Relaxed structures: Im-3m Li(100) on Pm-3m LaCd(100)

5 cells of Li(100) on 4 of LaCd(100), with [012] along [010]; the film is strained by +0.5% and +0.5% in the plane and −0.8% along its normal. The learned potential PET-MAD placed the film on the substrate, for up to three pairs of terminations. DFT then relaxed up to 6 Å on each side of the interface, with the rest of the substrate held and the rest of the film rigid, and the same atoms of each slab alone.

The interface (Cd12La12Li35), relaxed in r2SCAN+rVV10:
59
Lattice="7.8105 0 0 0 7.8105 0 0 0 34.56" pbc="T T F"
La 0.001 3.9 6.88
La 3.906 3.9 6.88
La 0.001 7.806 6.88
La 3.906 7.806 6.88
Cd 1.954 1.95 8.631
Cd 5.86 1.95 8.631
Cd 1.954 5.855 8.631
Cd 5.86 5.855 8.631
La 3.904 0.002 10.65
La 7.809 0.002 10.65
La 3.904 3.907 10.65
La 7.809 3.907 10.65
Cd 5.741 1.711 12.627
Cd 2.066 1.685 12.673
Cd 1.692 6.224 12.838
Cd 6.114 6.202 12.81
La 3.882 4.041 14.045
La 7.788 3.786 14.149
La 3.95 7.765 14.801
La 7.806 0.366 15.021
Cd 1.652 5.608 16.204
Cd 6.101 5.64 16.32
Cd 2.359 2.335 16.488
Cd 5.54 2.564 16.472
Li 0.136 3.659 17.387
Li 3.869 4.636 17.412
Li 5.552 0.31 17.825
Li 2.618 7.492 17.861
Li 7.717 6.353 18.335
Li 0.379 1.287 18.46
Li 3.475 2.064 19.008
Li 6.084 3.448 19.217
Li 1.905 4.67 19.287
Li 4.824 6.134 19.439
Li 5.765 0.883 20.794
Li 2.371 7.31 20.787
Li 0.91 2.524 20.94
Li 7.263 5.606 21.026
Li 4.028 4.023 21.193
Li 0.157 0.156 22.679
Li 3.281 1.718 22.679
Li 6.405 3.28 22.679
Li 1.719 4.843 22.679
Li 4.843 6.405 22.679
Li 5.622 0.94 24.35
Li 0.936 2.502 24.35
Li 4.06 4.065 24.35
Li 7.184 5.627 24.35
Li 2.498 7.189 24.35
Li 0.154 0.165 26.007
Li 3.279 1.728 26.007
Li 6.403 3.29 26.007
Li 1.717 4.852 26.007
Li 4.841 6.414 26.007
Li 5.618 0.948 27.84
Li 0.932 2.51 27.84
Li 4.056 4.072 27.84
Li 7.18 5.634 27.84
Li 2.494 7.197 27.84

The strained slab of Im-3m Li(100) alone (Li35), relaxed in r2SCAN+rVV10:
35
Lattice="7.8105 0 0 0 7.8105 0 0 0 24" pbc="T T F"
Li 5.625 0.981 6.636
Li 0.939 2.543 6.636
Li 4.063 4.105 6.636
Li 7.187 5.667 6.636
Li 2.501 7.229 6.636
Li 0.158 0.198 8.561
Li 3.283 1.76 8.561
Li 6.407 3.322 8.561
Li 1.72 4.884 8.561
Li 4.845 6.446 8.561
Li 5.627 0.977 10.331
Li 0.94 2.539 10.331
Li 4.064 4.101 10.331
Li 7.189 5.663 10.331
Li 2.502 7.226 10.331
Li 0.16 0.194 12.001
Li 3.284 1.756 12.001
Li 6.409 3.318 12.001
Li 1.722 4.881 12.001
Li 4.846 6.443 12.001
Li 5.625 0.978 13.673
Li 0.939 2.541 13.673
Li 4.063 4.103 13.673
Li 7.188 5.665 13.673
Li 2.501 7.227 13.673
Li 0.158 0.203 15.33
Li 3.282 1.766 15.33
Li 6.406 3.328 15.33
Li 1.72 4.89 15.33
Li 4.844 6.452 15.33
Li 5.621 0.986 17.163
Li 0.935 2.548 17.163
Li 4.059 4.11 17.163
Li 7.184 5.672 17.163
Li 2.497 7.235 17.163

The interface (Cd12La12Li35), relaxed in r2SCAN+rVV10:
59
Lattice="7.8105 0 0 0 7.8105 0 0 0 35.84" pbc="T T F"
Cd 1.957 1.944 6.973
Cd 5.863 1.944 6.973
Cd 1.957 5.85 6.973
Cd 5.863 5.85 6.973
La 0.003 3.897 8.793
La 3.908 3.897 8.793
La 0.003 7.803 8.793
La 3.908 7.803 8.793
Cd 1.96 1.954 10.751
Cd 5.865 1.954 10.751
Cd 1.96 5.859 10.751
Cd 5.865 5.859 10.751
La 3.908 0.042 12.617
La 3.818 3.871 12.669
La 0.086 3.912 12.833
La 7.789 0 12.915
Cd 5.618 5.697 14.537
Cd 5.705 2.131 14.615
Cd 2.231 5.935 14.687
Cd 2.133 1.878 14.807
La 0.053 4.007 16.227
La 7.687 7.716 16.311
La 4.14 7.801 16.531
La 3.864 3.914 16.863
Li 1.812 1.735 18.403
Li 1.771 6.274 18.595
Li 6.565 2.062 18.697
Li 6.071 5.246 18.862
Li 4.56 7.699 19.562
Li 0.689 3.912 20.019
Li 7.259 7.358 19.997
Li 4.383 2.608 20.215
Li 3.45 5.345 20.528
Li 2.002 0.637 20.766
Li 7.176 1.722 21.95
Li 5.929 4.786 21.931
Li 1.069 6.147 22.218
Li 4.348 0.016 22.315
Li 2.546 3.132 22.316
Li 1.862 0.807 23.897
Li 4.987 2.369 23.897
Li 0.3 3.931 23.897
Li 3.425 5.493 23.897
Li 6.549 7.055 23.897
Li 4.204 0.029 25.568
Li 7.328 1.591 25.568
Li 2.642 3.153 25.568
Li 5.766 4.715 25.568
Li 1.079 6.277 25.568
Li 1.86 0.816 27.225
Li 4.984 2.378 27.225
Li 0.298 3.94 27.225
Li 3.422 5.502 27.225
Li 6.546 7.064 27.225
Li 4.2 0.036 29.058
Li 7.324 1.599 29.058
Li 2.638 3.161 29.058
Li 5.762 4.723 29.058
Li 1.075 6.285 29.058
